Relaxed crystal structures

CaLa2O2F4 (I4/mmm), relaxed in r2SCAN+rVV10:
{"group": "I4/mmm", "cell": {"a": 4.004, "c": 17.02}, "sites": [["Ca", "2a", 0, 0, 0], ["La", "4e", 0, 0, 0.325], ["O", "4d", 0, 0.5, 0.25], ["F", "8g", 0, 0.5, 0.0777]]}

Ca2Be(SO4)F4 (Amm2), relaxed in r2SCAN+rVV10:
{"group": "Amm2", "cell": {"a": 6.934, "b": 6.888, "c": 6.095}, "sites": [["Ca", "2a", 0, 0, 0.648], ["S", "2a", 0, 0, 0.1497], ["O", "4d", 0, 0.1727, 0.006], ["O", "4c", 0.1708, 0, 0.2944], ["Ca", "2b", 0.5, 0, 0.3669], ["Be", "2b", 0.5, 0, 0.8635], ["F", "4e", 0.5, 0.18, 1.0143], ["F", "4c", 0.3231, 0, 0.7073]]}

SrCa(SO4)2 (Amm2), relaxed in r2SCAN+rVV10:
{"group": "Amm2", "cell": {"a": 7.166, "b": 7.102, "c": 6.332}, "sites": [["Ca", "2a", 0, 0, 0.648], ["S", "2a", 0, 0, 0.1525], ["O", "4d", 0, 0.1683, 0.0138], ["O", "4c", 0.1636, 0, 0.2946], ["Sr", "2b", 0.5, 0, 0.3426], ["S", "2b", 0.5, 0, 0.8425], ["O", "4e", 0.5, 0.1678, 0.9802], ["O", "4c", 0.3325, 0, 0.705]]}

SrCaBe(SO4)F4 (I-4m2), relaxed in r2SCAN+rVV10:
{"group": "I-4m2", "cell": {"a": 7.085, "c": 6.152}, "sites": [["Ca", "2a", 0, 0, 0], ["S", "2b", 0, 0, 0.5], ["Sr", "2c", 0, 0.5, 0.25], ["Be", "2d", 0, 0.5, 0.75], ["O", "8i", 0.1657, 0, 0.6455], ["F", "8i", 0.3222, 0, 0.0982]]}

Sr2Ca2Be3(SO4)F12 (P-4m2), relaxed in r2SCAN+rVV10:
{"group": "P-4m2", "cell": {"a": 7.072, "c": 6.14}, "sites": [["Ca", "1a", 0, 0, 0], ["S", "1d", 0, 0, 0.5], ["Ca", "1c", 0.5, 0.5, 0.5], ["Be", "1b", 0.5, 0.5, 0], ["Sr", "2g", 0, 0.5, 0.2535], ["Be", "2g", 0, 0.5, 0.7532], ["O", "4j", 0.1659, 0, 0.6458], ["F", "4j", 0.3221, 0, 0.0944], ["F", "4k", 0.1783, 0.5, 0.6024], ["F", "4k", 0.3309, 0.5, 0.1614]]}

NaCa(BF4)(SO4) (I-4m2), relaxed in r2SCAN+rVV10:
{"group": "I-4m2", "cell": {"a": 6.87, "c": 5.941}, "sites": [["Ca", "2a", 0, 0, 0], ["S", "2b", 0, 0, 0.5], ["Na", "2c", 0, 0.5, 0.25], ["B", "2d", 0, 0.5, 0.75], ["O", "8i", 0.1722, 0, 0.6503], ["F", "8i", 0.3351, 0, 0.1109]]}

Sr2Ca2Be3(SO4)F12 (P-4m2), relaxed in r2SCAN:
{"group": "P-4m2", "cell": {"a": 7.108, "c": 6.157}, "sites": [["Ca", "1a", 0, 0, 0], ["S", "1d", 0, 0, 0.5], ["Ca", "1c", 0.5, 0.5, 0.5], ["Be", "1b", 0.5, 0.5, 0], ["Sr", "2g", 0, 0.5, 0.2539], ["Be", "2g", 0, 0.5, 0.7535], ["O", "4j", 0.1651, 0, 0.6454], ["F", "4j", 0.323, 0, 0.094], ["F", "4k", 0.1774, 0.5, 0.6026], ["F", "4k", 0.3315, 0.5, 0.1615]]}

Sr2Ca2Be3(SO4)F12 (P1), relaxed in r2SCAN+rVV10:
{"group": "P1", "cell": {"a": 6.638, "b": 6.904, "c": 6.409, "alpha": 90.24, "beta": 103, "gamma": 90.38}, "sites": [["Ca", "1a", 0.2815, 0.1593, 0.1001], ["S", "1a", 0.3075, 0.1807, 0.6248], ["O", "1a", 0.2498, 0.0334, 0.4532], ["O", "1a", 0.3956, 0.3479, 0.5295], ["O", "1a", 0.4646, 0.1085, 0.8091], ["O", "1a", 0.1277, 0.2351, 0.7113], ["Sr", "1a", 0.2277, 0.6724, 0.4018], ["Be", "1a", 0.1995, 0.6613, 0.8934], ["F", "1a", 0.2418, 0.4971, 0.0612], ["F", "1a", 0.1329, 0.8408, 0.0129], ["F", "1a", 0.0144, 0.6251, 0.7002], ["F", "1a", 0.3826, 0.7048, 0.7945], ["Sr", "1a", 0.7338, 0.8412, 0.8955], ["Be", "1a", 0.6991, 0.8572, 0.3867], ["F", "1a", 0.7518, 1.0219, 0.5551], ["F", "1a", 0.6264, 0.6792, 0.505], ["F", "1a", 0.5177, 0.9032, 0.1974], ["F", "1a", 0.8774, 0.8017, 0.2854], ["Ca", "1a", 0.7812, 0.3628, 0.585], ["Be", "1a", 0.8034, 0.3359, 0.1146], ["F", "1a", 0.7533, 0.48, 0.9268], ["F", "1a", 0.9045, 0.1594, 1.0292], ["F", "1a", 0.963, 0.4136, 0.3144], ["F", "1a", 0.6159, 0.291, 0.2134]]}

Sr2Ca2Be3(SO4)F12 (P-4), relaxed in r2SCAN+rVV10:
{"group": "P-4", "cell": {"a": 4.896, "c": 11.52}, "sites": [["S", "1a", 0, 0, 0], ["Be", "1d", 0.5, 0.5, 0.5], ["Be", "2g", 0, 0.5, 0.2518], ["Ca", "1b", 0, 0, 0.5], ["Ca", "1c", 0.5, 0.5, 0], ["Sr", "2g", 0, 0.5, 0.7473], ["O", "4h", 0.2217, 0.118, 0.0715], ["F", "4h", 0.7433, 0.6245, 0.5695], ["F", "4h", 0.8956, 0.7431, 0.3276], ["F", "4h", 0.2467, 0.6015, 0.1771]]}

Ca2Be(SeO4)F4 (I-4m2), relaxed in r2SCAN:
{"group": "I-4m2", "cell": {"a": 7.068, "c": 6.199}, "sites": [["Ca", "2a", 0, 0, 0], ["Se", "2b", 0, 0, 0.5], ["Ca", "2c", 0, 0.5, 0.25], ["Be", "2d", 0, 0.5, 0.75], ["O", "8i", 0.1807, 0, 0.6652], ["F", "8i", 0.3266, 0, 0.0919]]}

Ca4Be3(SeO4)F12 (P-4m2), relaxed in r2SCAN+rVV10:
{"group": "P-4m2", "cell": {"a": 6.954, "c": 6.107}, "sites": [["Ca", "1a", 0, 0, 0], ["Se", "1d", 0, 0, 0.5], ["Ca", "1c", 0.5, 0.5, 0.5], ["Be", "1b", 0.5, 0.5, 0], ["Ca", "2g", 0, 0.5, 0.2418], ["Be", "2g", 0, 0.5, 0.7455], ["O", "4j", 0.1834, 0, 0.6666], ["F", "4j", 0.3248, 0, 0.0943], ["F", "4k", 0.1758, 0.5, 0.5872], ["F", "4k", 0.3249, 0.5, 0.1601]]}

Ca4Be3(SeO4)F12 (P1), relaxed in r2SCAN+rVV10:
{"group": "P1", "cell": {"a": 6.569, "b": 6.812, "c": 6.39, "alpha": 90.7, "beta": 104.13, "gamma": 90.22}, "sites": [["Ca", "1a", 0.2815, 0.1593, 0.1001], ["Se", "1a", 0.3034, 0.1638, 0.6141], ["O", "1a", 0.2363, 0.9949, 0.425], ["O", "1a", 0.3928, 0.3452, 0.4923], ["O", "1a", 0.4896, 0.1023, 0.8219], ["O", "1a", 0.1116, 0.2249, 0.7221], ["Ca", "1a", 0.2205, 0.6534, 0.3977], ["Be", "1a", 0.2028, 0.6651, 0.8807], ["F", "1a", 0.2439, 0.509, 0.061], ["F", "1a", 0.1194, 0.8463, -0.0162], ["F", "1a", 0.0249, 0.6167, 0.6745], ["F", "1a", 0.3914, 0.7035, 0.7832], ["Ca", "1a", 0.7342, 0.8414, 0.8977], ["Be", "1a", 0.6989, 0.8442, 0.3753], ["F", "1a", 0.7517, 1.007, 0.5523], ["F", "1a", 0.6125, 0.6702, 0.4868], ["F", "1a", 0.5251, 0.9037, 0.1786], ["F", "1a", 0.877, 0.7794, 0.2702], ["Ca", "1a", 0.7777, 0.3616, 0.5731], ["Be", "1a", 0.8061, 0.3365, 0.1033], ["F", "1a", 0.7669, 0.49, 0.92], ["F", "1a", 0.8948, 0.1498, 1.02], ["F", "1a", 0.9787, 0.3993, 0.3092], ["F", "1a", 0.6179, 0.3027, 0.2024]]}

Ca4Be3(SeO4)F12 (P-4), relaxed in r2SCAN+rVV10:
{"group": "P-4", "cell": {"a": 4.884, "c": 11.151}, "sites": [["Se", "1a", 0, 0, 0], ["Be", "1d", 0.5, 0.5, 0.5], ["Be", "2g", 0, 0.5, 0.2537], ["Ca", "1b", 0, 0, 0.5], ["Ca", "1c", 0.5, 0.5, 0], ["Ca", "2g", 0, 0.5, 0.7433], ["O", "4h", 0.2447, 0.1366, 0.0807], ["F", "4h", 0.7443, 0.6257, 0.5729], ["F", "4h", 0.8749, 0.7428, 0.3282], ["F", "4h", 0.2449, 0.6278, 0.1808]]}
